Relaxed structures from a DFT study of these cases:
- HfCl4 adsorbed on a full inhibitor layer of (dimethylamino)trimethylsilane (bound by SiMe3(NMe2) + H* → SiC3H9* + C2H7N; 2.5 per nm²) on a disordered RuO2 layer on Ru(0001), with 3.8 OH per nm² (a model of ruthenium's native oxide)
- the reaction O-H* + HfCl4 → O-HfCl3* + HCl at a full inhibitor layer of (dimethylamino)trimethylsilane (bound by SiMe3(NMe2) + H* → SiC3H9* + C2H7N; 2.5 per nm²) on a disordered RuO2 layer on Ru(0001), with 3.8 OH per nm² (a model of ruthenium's native oxide)
- the reaction O-[C3H9Si]* + HfCl4 → O-HfCl3* + [C3H9Si]Cl at a full inhibitor layer of (dimethylamino)trimethylsilane (bound by SiMe3(NMe2) + H* → SiC3H9* + C2H7N; 2.5 per nm²) on a disordered RuO2 layer on Ru(0001), with 3.8 OH per nm² (a model of ruthenium's native oxide)
- HfCl4 adsorbed on a full inhibitor layer of (dimethylamino)trimethylsilane (bound by SiMe3(NMe2) + H* → SiC3H9* + C2H7N; 2.5 per nm²), less one molecule per cell, on a disordered RuO2 layer on Ru(0001), with 3.8 OH per nm² (a model of ruthenium's native oxide)
- the reaction HfCl4 → HfCl3* + Cl* at a full inhibitor layer of (dimethylamino)trimethylsilane (bound by SiMe3(NMe2) + H* → SiC3H9* + C2H7N; 2.5 per nm²), less one molecule per cell, on a disordered RuO2 layer on Ru(0001), with 3.8 OH per nm² (a model of ruthenium's native oxide)

They can include metastable forms and reference structures, such as a clean host or a free molecule. Learned potentials proposed many of the starting structures, and made any amorphous part.

A slab (C12Cl4H38HfO35Ru91Si4, net moment 3.4 μB), relaxed in r2SCAN+rVV10 with the first 25 atoms held:
185
Lattice="13.485 0 0 -6.7425 11.6784 0 0 0 30" pbc="T T F"
Ru 1.348 0.779 6
Ru 4.045 0.779 6
Ru 6.742 0.779 6
Ru 9.439 0.779 6
Ru 12.136 0.779 6
Ru 0 3.114 6
Ru 2.697 3.114 6
Ru 5.394 3.114 6
Ru 8.091 3.114 6
Ru 10.788 3.114 6
Ru -1.349 5.45 6
Ru 1.348 5.45 6
Ru 4.045 5.45 6
Ru 6.742 5.45 6
Ru 9.439 5.45 6
Ru -2.697 7.786 6
Ru 0 7.786 6
Ru 2.697 7.786 6
Ru 5.394 7.786 6
Ru 8.091 7.786 6
Ru -4.046 10.121 6
Ru -1.349 10.121 6
Ru 1.348 10.121 6
Ru 4.045 10.121 6
Ru 6.742 10.121 6
Ru 5.388 1.558 8.03
Ru -1.346 3.903 8.046
Ru 1.334 3.902 8.019
Ru 4.037 3.913 8.034
Ru 9.43 3.879 8.008
Ru -2.681 6.225 8.024
Ru -0.019 6.247 8.042
Ru -4.044 8.544 8.033
Ru -1.348 8.569 8.043
Ru 1.357 8.572 8.04
Ru 6.742 8.563 8.029
Ru -5.383 10.916 8.039
Ru -2.704 10.894 8.036
Ru -0.005 1.541 8.069
Ru 10.802 1.538 8.055
Ru 2.674 1.562 8.058
Ru 8.099 1.554 8.069
Ru 6.75 3.881 8.063
Ru 2.731 6.242 8.054
Ru 5.41 6.21 8.08
Ru 8.073 6.236 8.051
Ru 4.075 8.587 8.074
Ru 0.003 10.889 8.058
Ru 2.711 10.878 8.097
Ru 5.398 10.923 8.079
Ru 9.449 5.425 10.033
Ru 1.349 5.522 10.029
Ru 6.677 0.749 10.11
Ru 4.03 0.878 10.105
Ru 5.409 3.081 10.102
Ru 10.721 3.057 10.053
Ru -0.028 3.189 10.074
Ru 2.616 3.185 10.083
Ru 6.777 5.357 10.146
Ru -2.694 7.734 10.082
Ru -0.013 7.812 10.115
Ru 2.773 7.789 10.113
Ru 8.172 7.773 10.127
Ru -4.013 10.074 10.092
Ru -1.314 10.129 10.143
Ru 6.823 10.279 10.086
Ru 1.323 0.83 10.17
Ru 9.458 0.825 10.16
Ru 8.122 3.052 10.168
Ru 4.106 5.446 10.163
Ru -1.307 5.466 10.195
Ru 5.423 7.684 10.165
Ru 1.247 10.03 10.161
Ru 12.189 0.827 10.256
Ru 4.256 10.05 10.287
O 2.607 10.781 11.385
O 9.48 2.393 11.681
O -0.625 4.271 11.725
O -2.754 9.862 11.777
O 6.417 0.648 12.024
O 3.949 1.316 11.992
O 2.291 3.452 12.032
O 9.609 5.114 11.952
O 1.206 6.056 12.011
O 5.679 7.355 12.078
O 8.459 7.649 12.125
O 2.996 7.952 12.077
O 1.275 0.956 12.216
Ru 6.814 8.905 12.237
O 5.059 9.915 12.211
O 11.904 1.121 12.3
O 6.846 4.809 12.268
Ru -3.939 11.487 12.332
Ru 6.59 2.561 12.397
Ru 6.457 11.35 12.424
Ru 4.138 3.203 12.453
O 4.153 5.249 12.489
Ru -0.232 7.46 12.609
Ru -2.985 8.026 12.614
Ru 1.702 9.408 12.695
Ru -0.862 10.462 12.747
Ru -2.12 5.49 12.784
O -5.438 10.259 12.9
Ru 0.929 4.455 13.092
Ru 8.284 5.851 13.209
Ru 2.681 6.452 13.279
O 11.105 3.743 13.513
Ru 5.811 5.998 13.517
O -1.39 8.704 13.51
Ru 9.385 2.803 13.565
O 0.292 2.849 13.691
O 0.697 10.611 13.747
H 7.798 0.761 13.786
O 5.317 2.791 13.772
O -3.39 6.545 13.828
O 1.275 7.84 13.8
O -2.498 11.22 13.815
O 7.748 1.737 13.891
O -0.419 5.708 13.943
Ru 12.143 2.104 14.013
H 3.281 11.094 13.954
O 8.469 4.221 14.224
O 7.193 7.033 14.313
H 3.781 9.384 14.255
O 4.288 7.001 14.441
O 12.777 0.211 14.508
O 10.375 1.797 14.725
O 2.002 5.063 14.685
C 3.552 10.354 14.711
O 5.848 4.842 15.028
H -4.755 9.384 15.076
H 1.81 0.7 15.232
H 6.475 8.847 15.305
H 4.146 6.704 15.354
H -3.235 8.512 15.376
H 2.737 10.249 15.431
Si -2.896 10.976 15.429
Si 5.126 10.958 15.568
H 3.214 1.686 15.687
C -3.828 9.384 15.652
C 2.721 0.723 15.841
Hf 0.361 5.582 15.86
H 6.039 0.2 16.121
C 6.114 9.487 16.11
H -0.698 10.104 16.119
Cl -0.839 3.377 16.19
H 7.083 2.393 16.323
Cl -1.332 7.128 16.412
C -1.29 10.99 16.362
H 8.985 4.831 16.47
H 8.293 6.456 16.474
Si 6.465 4.754 16.564
H 5.452 8.874 16.732
H -4.099 9.246 16.704
H 6.968 9.783 16.722
H 5.402 2.536 16.826
H 2.409 0.658 16.887
C 8.178 5.444 16.868
Cl 2.039 7.017 16.858
H 10.776 1.071 16.954
C 6.405 2.94 16.983
C 11.47 0.247 17.111
H 2.814 4.085 17.244
H -1.471 10.982 17.441
H 5.514 6.822 17.539
H 12.385 0.645 17.557
H 1.814 2.669 17.586
H 4.291 5.552 17.557
C 5.352 5.752 17.695
H 4.279 11.235 17.832
H 6.7 2.751 18.019
C 2.514 3.382 18.025
H 8.303 5.501 17.956
H 3.412 2.831 18.319
Cl -0.006 5.145 18.712
H 5.602 5.541 18.739
Si 1.732 4.199 19.488
H 2.995 6.31 19.58
H 0.428 2.237 20.215
C 2.736 5.529 20.295
C 1.095 2.949 20.703
H 3.663 5.11 20.695
H 1.928 2.39 21.138
H 2.183 5.982 21.12
H 0.548 3.424 21.518

A slab (C9Cl3H29HfO35Ru91Si3, net moment 3.1 μB), relaxed in r2SCAN+rVV10 with the first 25 atoms held:
171
Lattice="13.485 0 0 -6.7425 11.6784 0 0 0 30" pbc="T T F"
Ru 1.348 0.779 6
Ru 4.045 0.779 6
Ru 6.742 0.779 6
Ru 9.439 0.779 6
Ru 12.136 0.779 6
Ru 0 3.114 6
Ru 2.697 3.114 6
Ru 5.394 3.114 6
Ru 8.091 3.114 6
Ru 10.788 3.114 6
Ru -1.349 5.45 6
Ru 1.348 5.45 6
Ru 4.045 5.45 6
Ru 6.742 5.45 6
Ru 9.439 5.45 6
Ru -2.697 7.786 6
Ru 0 7.786 6
Ru 2.697 7.786 6
Ru 5.394 7.786 6
Ru 8.091 7.786 6
Ru -4.046 10.121 6
Ru -1.349 10.121 6
Ru 1.348 10.121 6
Ru 4.045 10.121 6
Ru 6.742 10.121 6
Ru 5.388 1.557 8.03
Ru -1.352 3.899 8.044
Ru 1.336 3.898 8.017
Ru 4.037 3.909 8.035
Ru 9.428 3.883 8.014
Ru -2.686 6.225 8.028
Ru -0.024 6.244 8.034
Ru 2.732 6.245 8.049
Ru -4.045 8.546 8.038
Ru -1.349 8.571 8.046
Ru 1.355 8.57 8.045
Ru 6.744 8.566 8.028
Ru -5.381 10.919 8.04
Ru -2.703 10.893 8.038
Ru 0.003 1.54 8.075
Ru 8.096 1.549 8.063
Ru 10.801 1.54 8.059
Ru 2.671 1.561 8.064
Ru 6.744 3.884 8.054
Ru 5.409 6.213 8.077
Ru 8.072 6.238 8.057
Ru 4.079 8.593 8.073
Ru 0.002 10.889 8.063
Ru 2.71 10.872 8.085
Ru 5.396 10.925 8.076
Ru 9.436 5.432 10.045
Ru 1.348 5.532 10.012
Ru 6.684 0.753 10.108
Ru 4.038 0.878 10.108
Ru 5.405 3.08 10.103
Ru 8.112 3.052 10.143
Ru 10.71 3.061 10.057
Ru -0.036 3.196 10.069
Ru 2.608 3.18 10.103
Ru 6.769 5.357 10.146
Ru -2.693 7.739 10.086
Ru -0.026 7.801 10.105
Ru 2.785 7.798 10.107
Ru 8.165 7.779 10.134
Ru -4 10.073 10.101
Ru -1.307 10.13 10.149
Ru 6.826 10.276 10.082
Ru 1.328 0.833 10.21
Ru 9.451 0.828 10.155
Ru 12.195 0.85 10.239
Ru -1.323 5.44 10.171
Ru 4.1 5.455 10.159
Ru 5.428 7.701 10.156
Ru 1.25 10.028 10.169
Ru 4.256 10.068 10.284
O 2.609 10.794 11.386
O 9.442 2.36 11.634
O -0.598 4.27 11.762
O -2.764 9.854 11.788
O 1.18 6.188 11.939
O 6.525 0.662 12.037
O 3.983 1.317 11.988
O 9.519 5.11 11.965
O 2.251 3.479 12.056
O 5.678 7.402 12.075
O 8.452 7.655 12.141
O 2.994 7.977 12.082
O 12.052 1.251 12.245
Ru 6.826 8.945 12.244
O 5.087 9.981 12.202
O 1.315 1.018 12.261
O 6.83 4.828 12.286
Ru -3.92 11.504 12.345
Ru 4.117 3.252 12.382
O 4.138 5.287 12.41
Ru 6.496 11.417 12.418
Ru 6.639 2.577 12.456
Ru -3.001 8.029 12.638
Ru -2.142 5.499 12.737
Ru -0.274 7.543 12.681
Ru 1.715 9.432 12.721
Ru -0.849 10.441 12.759
O -5.427 10.293 12.929
Ru 0.912 4.603 13.03
Ru 2.632 6.468 13.25
Ru 8.238 5.873 13.25
O 10.987 3.714 13.443
Ru 9.186 2.872 13.535
Ru 5.77 6.028 13.487
O -1.441 8.725 13.601
O 5.249 2.815 13.716
O -0.492 5.803 13.806
O -3.399 6.535 13.828
O 1.286 7.878 13.83
O 0.701 10.63 13.775
O -2.46 11.219 13.825
H 7.717 0.828 13.965
H 3.248 10.967 13.98
O 7.601 1.799 14.079
Ru 12.016 2.158 14.063
H 3.911 9.282 14.13
O 0.279 3.126 14.182
O 10.212 1.569 14.332
O 7.153 7.049 14.339
O 8.458 4.329 14.377
O 4.239 7.032 14.39
O 12.688 0.286 14.499
O 2.134 5.021 14.625
C 3.6 10.185 14.658
O 5.742 4.83 14.949
H -4.36 9.012 15.033
H 6.695 9.002 15.228
H 1.726 0.435 15.269
H 4.132 6.741 15.308
H 2.833 9.959 15.402
Si -2.831 10.947 15.45
H 3.05 1.578 15.526
Si 5.112 10.929 15.531
H -2.814 8.468 15.724
C -3.566 9.258 15.747
C 2.663 0.597 15.812
Hf 0.578 4.48 15.787
C 6.32 9.62 16.043
H 6.032 0.358 16.103
H -0.574 10.27 16.154
Cl -1.605 3.217 16.256
C -1.23 11.116 16.373
H 7.177 10.09 16.532
Si 5.94 4.864 16.599
H 6.588 2.511 16.656
H -4.033 9.235 16.737
H 4.834 2.666 16.821
H 8.417 4.995 16.783
H 7.703 6.61 16.759
H 5.854 8.947 16.768
H 2.419 0.638 16.876
H 10.446 0.818 16.87
Cl -0.094 6.47 16.852
H 3.58 5.65 16.975
C 11.249 0.108 17.064
C 5.792 3.091 17.128
C 7.571 5.592 17.128
H 4.745 6.988 17.198
C 4.573 5.917 17.345
Cl 1.776 3.457 17.503
H -1.409 11.131 17.452
H 12.052 0.627 17.59
H 4.117 11.01 17.73
H 5.883 2.987 18.212
H 7.598 5.622 18.222
H 4.544 5.761 18.427

A slab (C9Cl4H30HfO35Ru91Si3, net moment 3.1 μB), relaxed in r2SCAN+rVV10 with the first 25 atoms held:
173
Lattice="13.485 0 0 -6.7425 11.6784 0 0 0 25" pbc="T T F"
Ru 1.348 0.779 6
Ru 4.045 0.779 6
Ru 6.742 0.779 6
Ru 9.439 0.779 6
Ru 12.136 0.779 6
Ru 0 3.114 6
Ru 2.697 3.114 6
Ru 5.394 3.114 6
Ru 8.091 3.114 6
Ru 10.788 3.114 6
Ru -1.349 5.45 6
Ru 1.348 5.45 6
Ru 4.045 5.45 6
Ru 6.742 5.45 6
Ru 9.439 5.45 6
Ru -2.697 7.786 6
Ru 0 7.786 6
Ru 2.697 7.786 6
Ru 5.394 7.786 6
Ru 8.091 7.786 6
Ru -4.046 10.121 6
Ru -1.349 10.121 6
Ru 1.348 10.121 6
Ru 4.045 10.121 6
Ru 6.742 10.121 6
Ru 5.386 1.562 8.03
Ru -1.358 3.9 8.049
Ru 1.337 3.909 8.029
Ru 4.033 3.903 8.04
Ru 6.732 3.884 8.049
Ru 9.43 3.881 8.018
Ru -2.678 6.227 8.021
Ru -0.012 6.246 8.043
Ru -4.043 8.541 8.036
Ru -1.341 8.567 8.049
Ru 1.354 8.569 8.037
Ru 6.745 8.554 8.023
Ru -5.377 10.919 8.037
Ru -2.704 10.886 8.034
Ru 0.013 1.538 8.063
Ru 8.094 1.546 8.069
Ru 10.774 1.546 8.077
Ru 2.666 1.561 8.067
Ru 2.725 6.233 8.056
Ru 5.408 6.217 8.081
Ru 8.073 6.239 8.055
Ru 4.075 8.592 8.072
Ru 0.001 10.894 8.063
Ru 2.712 10.893 8.108
Ru 5.388 10.907 8.056
Ru 9.433 5.433 10.022
Ru 6.824 10.246 10.048
Ru 6.676 0.76 10.115
Ru 12.164 0.836 10.145
Ru 4.033 0.872 10.104
Ru 5.357 3.091 10.104
Ru 8.107 3.07 10.101
Ru 10.746 3.094 10.06
Ru -0.026 3.18 10.063
Ru 2.604 3.164 10.118
Ru 6.77 5.359 10.142
Ru 1.356 5.526 10.057
Ru -2.686 7.738 10.086
Ru 0.005 7.793 10.129
Ru 2.766 7.795 10.095
Ru 8.171 7.78 10.14
Ru -3.996 10.059 10.095
Ru 9.42 0.854 10.21
Ru -1.298 5.453 10.179
Ru 4.096 5.458 10.162
Ru 5.43 7.702 10.168
Ru 1.247 10.026 10.163
Ru -1.304 10.124 10.159
Ru 1.308 0.825 10.256
Ru 4.252 10.072 10.277
O 2.592 10.781 11.39
O -0.689 4.231 11.733
O -2.716 9.86 11.787
O 9.478 5.151 11.918
O 3.988 1.327 11.977
O 8.628 2.45 11.957
O 6.522 0.621 12.054
O 12.189 1.245 12.088
O 2.216 3.465 12.117
O 1.265 5.983 12.075
O 5.687 7.412 12.092
O 2.983 8.01 12.065
O 8.421 7.638 12.172
Ru 6.838 8.943 12.238
O 5.119 10.023 12.183
O 1.362 1.04 12.297
O 6.86 4.829 12.275
Ru -3.883 11.495 12.317
Ru 4.09 3.266 12.364
O 4.168 5.309 12.406
Ru 6.594 11.408 12.352
Ru 6.728 2.502 12.529
Ru -0.2 7.427 12.65
Ru -3.001 8.018 12.619
Ru -2.199 5.459 12.708
Ru 1.687 9.431 12.711
Ru -0.836 10.465 12.786
O -5.355 10.262 12.901
Ru 0.741 4.379 13.149
Ru 8.249 5.853 13.243
O 10.873 3.617 13.293
Ru 2.758 6.54 13.277
Ru 5.791 6.014 13.472
O -1.393 8.662 13.495
O 10.164 1.133 13.572
O 5.225 2.737 13.689
O -0.571 5.773 13.753
O -3.405 6.527 13.807
O 1.324 7.851 13.828
O 0.698 10.583 13.825
O -2.468 11.226 13.832
Ru 11.839 1.976 13.898
Ru 9.256 2.758 13.89
O -0.068 2.955 13.959
H 3.634 9.951 14.106
H 7.682 0.778 14.177
O 7.573 1.746 14.294
O 12.654 0.208 14.36
O 4.354 7.052 14.445
O 8.347 4.373 14.518
O 2.144 5.004 14.525
H 6.288 8.851 14.513
O 7.243 6.76 14.66
H 5.52 3.87 14.838
H 2.629 1.625 15.095
O 5.729 4.798 15.07
H 1.529 0.251 15.17
C 3.609 10.276 15.159
H -3.928 8.979 15.307
H 2.862 11.059 15.281
H 4.322 6.8 15.383
C 6.493 9.408 15.439
H 7.543 9.693 15.441
Si -2.836 11.217 15.476
C 2.433 0.679 15.609
Si 5.348 10.845 15.555
H 3.333 9.421 15.783
Cl 10.621 2.641 15.902
H 5.666 1.188 16.044
H -2.334 8.861 16.039
C -3.236 9.476 15.996
H -0.579 4.775 16.128
Si 1.905 5.041 16.217
H 6.332 8.687 16.241
H -0.488 11.212 16.223
Hf 7.438 5.299 16.254
H 1.208 7.428 16.294
C 5.39 0.186 16.375
H 3.503 3.146 16.435
H 0.227 3.227 16.434
C 0.257 4.298 16.643
H 2.219 0.909 16.657
H 2.916 7.292 16.741
C 1.94 6.807 16.812
C 3.267 4.048 17.002
Cl 9.526 6.136 16.987
H -3.703 9.443 16.984
H 4.185 4.623 17.117
C 5.476 11.653 17.228
H 13.041 0.694 17.251
Cl 7.307 3.213 17.362
H 5.198 0.23 17.451
H 11.307 0.491 17.525
Cl 5.959 6.603 17.639
H 0.1 4.429 17.718
H 1.685 6.799 17.877
H 2.947 3.735 18
H 5.691 10.882 17.973

A slab (C9Cl4H30HfO35Ru91Si3, net moment 3 μB), relaxed in r2SCAN+rVV10 with the first 25 atoms held:
173
Lattice="13.485 0 0 -6.7425 11.6784 0 0 0 25" pbc="T T F"
Ru 1.348 0.779 6
Ru 4.045 0.779 6
Ru 6.742 0.779 6
Ru 9.439 0.779 6
Ru 12.136 0.779 6
Ru 0 3.114 6
Ru 2.697 3.114 6
Ru 5.394 3.114 6
Ru 8.091 3.114 6
Ru 10.788 3.114 6
Ru -1.349 5.45 6
Ru 1.348 5.45 6
Ru 4.045 5.45 6
Ru 6.742 5.45 6
Ru 9.439 5.45 6
Ru -2.697 7.786 6
Ru 0 7.786 6
Ru 2.697 7.786 6
Ru 5.394 7.786 6
Ru 8.091 7.786 6
Ru -4.046 10.121 6
Ru -1.349 10.121 6
Ru 1.348 10.121 6
Ru 4.045 10.121 6
Ru 6.742 10.121 6
Ru 5.386 1.561 8.03
Ru -1.358 3.9 8.049
Ru 1.337 3.909 8.029
Ru 4.033 3.903 8.04
Ru 6.731 3.884 8.049
Ru 9.431 3.881 8.018
Ru -2.678 6.227 8.022
Ru -0.012 6.246 8.043
Ru -4.043 8.541 8.036
Ru -1.341 8.567 8.049
Ru 1.354 8.569 8.037
Ru 6.745 8.554 8.023
Ru -5.377 10.92 8.036
Ru -2.704 10.886 8.034
Ru 0.013 1.538 8.063
Ru 8.093 1.546 8.069
Ru 10.774 1.546 8.077
Ru 2.666 1.561 8.067
Ru 2.725 6.234 8.056
Ru 5.408 6.217 8.081
Ru 8.073 6.239 8.055
Ru 4.075 8.592 8.071
Ru 0.001 10.894 8.064
Ru 2.712 10.893 8.108
Ru 5.389 10.907 8.055
Ru 9.433 5.433 10.023
Ru 6.824 10.247 10.047
Ru 6.676 0.76 10.116
Ru 12.164 0.837 10.146
Ru 4.033 0.872 10.104
Ru 5.359 3.091 10.104
Ru 8.107 3.07 10.1
Ru 10.747 3.094 10.061
Ru -0.026 3.181 10.063
Ru 2.604 3.164 10.117
Ru 6.77 5.359 10.143
Ru 1.356 5.527 10.057
Ru -2.686 7.738 10.085
Ru 0.004 7.793 10.128
Ru 2.766 7.795 10.095
Ru 8.171 7.779 10.139
Ru -3.996 10.059 10.095
Ru 9.42 0.853 10.207
Ru -1.298 5.453 10.179
Ru 4.096 5.458 10.163
Ru 5.429 7.702 10.168
Ru 1.247 10.025 10.165
Ru -1.304 10.125 10.159
Ru 1.308 0.825 10.257
Ru 4.252 10.072 10.275
O 2.593 10.783 11.39
O -0.688 4.233 11.734
O -2.72 9.857 11.787
O 9.477 5.152 11.919
O 3.987 1.329 11.977
O 8.618 2.456 11.959
O 6.519 0.625 12.055
O 12.191 1.244 12.089
O 2.215 3.469 12.116
O 1.264 5.986 12.074
O 5.687 7.414 12.092
O 2.981 8.012 12.064
O 8.422 7.639 12.171
Ru 6.84 8.943 12.237
O 5.122 10.023 12.179
O 1.362 1.041 12.299
O 6.858 4.832 12.275
Ru -3.883 11.495 12.316
Ru 4.09 3.268 12.364
O 4.167 5.312 12.407
Ru 6.596 11.408 12.352
Ru 6.72 2.505 12.533
Ru -0.202 7.43 12.65
Ru -2.999 8.016 12.619
Ru -2.199 5.458 12.708
Ru 1.689 9.435 12.717
Ru -0.839 10.467 12.785
O -5.353 10.262 12.902
Ru 0.742 4.383 13.15
Ru 8.248 5.856 13.243
O 10.871 3.614 13.291
Ru 2.757 6.543 13.277
Ru 5.789 6.017 13.472
O -1.394 8.664 13.498
O 10.166 1.146 13.569
O 5.217 2.737 13.694
O -0.573 5.774 13.753
O -3.405 6.526 13.808
O 1.322 7.854 13.829
O 0.692 10.586 13.827
O -2.47 11.228 13.832
Ru 11.844 1.977 13.897
Ru 9.248 2.765 13.888
O -0.067 2.96 13.959
H 3.645 9.953 14.032
H 7.677 0.78 14.179
O 7.568 1.748 14.297
O 12.646 0.202 14.361
O 4.352 7.054 14.446
O 8.344 4.379 14.52
O 2.144 5.008 14.527
H 6.318 8.846 14.505
O 7.241 6.76 14.662
H 5.513 3.872 14.839
H 2.618 1.62 15.094
O 5.727 4.799 15.069
C 3.59 10.252 15.092
H 1.521 0.244 15.166
H 2.84 11.03 15.218
H -3.942 8.98 15.301
H 4.318 6.798 15.383
C 6.481 9.402 15.44
H 7.527 9.701 15.48
Si 5.319 10.827 15.534
Si -2.843 11.213 15.475
C 2.424 0.673 15.607
H 3.31 9.383 15.693
Cl 10.62 2.65 15.897
H -2.347 8.853 16.029
C -3.246 9.472 15.989
H 5.656 1.184 16.051
H -0.582 4.792 16.128
Si 1.904 5.046 16.219
H 6.302 8.675 16.232
H -0.497 11.208 16.225
Hf 7.433 5.301 16.257
H 1.25 7.447 16.277
C 5.38 0.18 16.379
H 0.217 3.241 16.435
H 3.467 3.124 16.458
C 0.252 4.311 16.643
H 2.206 0.901 16.654
C 1.954 6.811 16.816
H 2.943 7.275 16.778
C 3.26 4.045 17.005
Cl 9.523 6.13 16.994
H -3.711 9.437 16.978
H 4.191 4.604 17.09
C 5.396 11.612 17.219
H 12.989 0.615 17.295
Cl 7.293 3.214 17.361
H 5.187 0.22 17.455
H 11.236 0.484 17.48
Cl 5.953 6.602 17.643
H 0.095 4.443 17.718
H 1.666 6.807 17.872
H 2.952 3.765 18.017
H 5.539 10.82 17.961

A slab (C9Cl4H30HfO35Ru91Si3, net moment 2.7 μB), relaxed in r2SCAN+rVV10 with the first 25 atoms held:
173
Lattice="13.485 0 0 -6.7425 11.6784 0 0 0 25" pbc="T T F"
Ru 1.348 0.779 6
Ru 4.045 0.779 6
Ru 6.742 0.779 6
Ru 9.439 0.779 6
Ru 12.136 0.779 6
Ru 0 3.114 6
Ru 2.697 3.114 6
Ru 5.394 3.114 6
Ru 8.091 3.114 6
Ru 10.788 3.114 6
Ru -1.349 5.45 6
Ru 1.348 5.45 6
Ru 4.045 5.45 6
Ru 6.742 5.45 6
Ru 9.439 5.45 6
Ru -2.697 7.786 6
Ru 0 7.786 6
Ru 2.697 7.786 6
Ru 5.394 7.786 6
Ru 8.091 7.786 6
Ru -4.046 10.121 6
Ru -1.349 10.121 6
Ru 1.348 10.121 6
Ru 4.045 10.121 6
Ru 6.742 10.121 6
Ru 5.387 1.561 8.031
Ru 1.337 3.898 8.026
Ru 4.037 3.902 8.041
Ru 9.431 3.88 8.013
Ru -2.68 6.226 8.02
Ru -0.017 6.245 8.032
Ru -4.047 8.543 8.043
Ru -1.346 8.57 8.047
Ru 1.354 8.569 8.035
Ru 6.745 8.56 8.024
Ru -5.377 10.918 8.04
Ru -2.702 10.888 8.04
Ru 0.004 1.54 8.063
Ru 8.098 1.547 8.066
Ru 10.782 1.544 8.072
Ru 2.669 1.566 8.07
Ru -1.358 3.894 8.056
Ru 6.743 3.881 8.06
Ru 2.731 6.236 8.052
Ru 5.41 6.21 8.077
Ru 8.074 6.239 8.057
Ru 4.075 8.588 8.07
Ru 0 10.893 8.057
Ru 2.712 10.887 8.101
Ru 5.394 10.913 8.071
Ru 9.437 5.423 10.031
Ru 1.347 5.523 10.027
Ru 6.682 0.751 10.112
Ru 4.036 0.872 10.103
Ru 5.378 3.09 10.107
Ru 8.093 3.056 10.113
Ru 10.74 3.093 10.054
Ru -0.029 3.182 10.075
Ru 2.608 3.169 10.135
Ru 6.776 5.361 10.144
Ru -2.687 7.735 10.088
Ru -0.011 7.797 10.107
Ru 2.772 7.786 10.102
Ru 8.166 7.777 10.146
Ru -3.997 10.064 10.106
Ru 6.827 10.259 10.07
Ru 1.308 0.832 10.199
Ru 9.435 0.849 10.197
Ru 12.164 0.811 10.179
Ru -1.298 5.441 10.164
Ru 4.102 5.453 10.16
Ru 5.423 7.687 10.165
Ru 1.251 10.026 10.152
Ru -1.302 10.122 10.152
Ru 4.254 10.049 10.276
O 2.615 10.766 11.383
O -0.606 4.266 11.749
O -2.739 9.894 11.787
O 8.887 2.187 11.932
O 9.496 5.103 11.934
O 6.565 0.557 12.037
O 3.99 1.308 11.98
O 1.204 6.071 11.999
O 2.242 3.461 12.103
O 5.718 7.362 12.078
O 2.993 7.933 12.069
O 1.28 0.989 12.244
O 11.861 1.103 12.204
O 8.415 7.646 12.177
Ru 6.809 8.931 12.24
O 5.068 9.941 12.205
O 6.899 4.828 12.276
Ru 4.11 3.253 12.361
O 4.163 5.277 12.391
Ru 6.494 11.362 12.403
Ru -3.917 11.505 12.351
Ru 6.867 2.446 12.457
Ru -0.253 7.491 12.647
Ru -3.01 8.049 12.615
Ru -2.16 5.494 12.69
Ru 1.712 9.367 12.673
Ru -0.8 10.447 12.799
O -5.412 10.264 12.911
Ru 0.847 4.542 13.145
O 11 3.696 13.349
Ru 8.263 5.851 13.274
Ru 2.67 6.427 13.271
Ru 5.802 5.992 13.481
O 5.368 2.776 13.57
O -1.425 8.688 13.552
Ru 12.034 2.076 13.84
Ru 9.321 2.78 13.781
O -0.551 5.834 13.756
O -3.383 6.54 13.777
O 1.304 7.821 13.801
O 0.768 10.552 13.799
O -2.428 11.239 13.819
O 0.107 2.969 13.952
H 7.749 0.739 14.121
O 7.671 1.714 14.203
O 8.449 4.274 14.321
O 4.284 6.995 14.309
O 12.774 0.271 14.386
H 4 9.577 14.363
O 2.17 4.946 14.64
O 7.209 6.812 14.665
O 10.522 1.927 14.927
H 3.134 11.04 14.925
H 5.755 3.878 14.951
H 1.768 0.624 15.071
O 5.839 4.835 15.093
C 3.847 10.26 15.206
H 4.354 7.028 15.317
H 6.906 9.008 15.254
H 3.027 1.832 15.363
H -3.93 9.074 15.362
Si -2.721 11.259 15.484
C 2.659 0.846 15.666
Si 5.483 11.027 15.696
H 5.909 1.112 15.98
H -2.303 8.894 16.014
C -3.185 9.539 16.017
H 3.419 9.693 16.037
C 6.833 9.802 16.001
H -5.703 10.336 16.023
H -0.695 4.628 16.085
H -0.352 11.094 16.155
C 5.579 0.129 16.322
Si 1.755 5.104 16.3
H 0.588 7.273 16.272
H 2.331 7.548 16.363
H 0.219 3.153 16.489
Cl 9.495 6.059 16.56
H 2.342 0.918 16.712
C 0.149 4.229 16.653
H 4.075 4.334 16.73
Hf 7.148 5.697 16.662
C 1.521 6.904 16.703
Cl 5.063 7.08 17.021
H 6.693 9.316 16.968
H -3.602 9.517 17.027
H 11.301 1.218 17.096
C 12.072 0.453 17.183
Cl 7.159 3.39 17.223
C 3.119 4.268 17.247
H 5.417 0.194 17.402
H -0.46 0.942 17.398
H 2.885 3.213 17.399
H -0.072 4.387 17.714
H 1.457 7.008 17.79
H 5.086 11.507 18.048
H 3.251 4.73 18.228
Cl 7.327 6.298 18.965
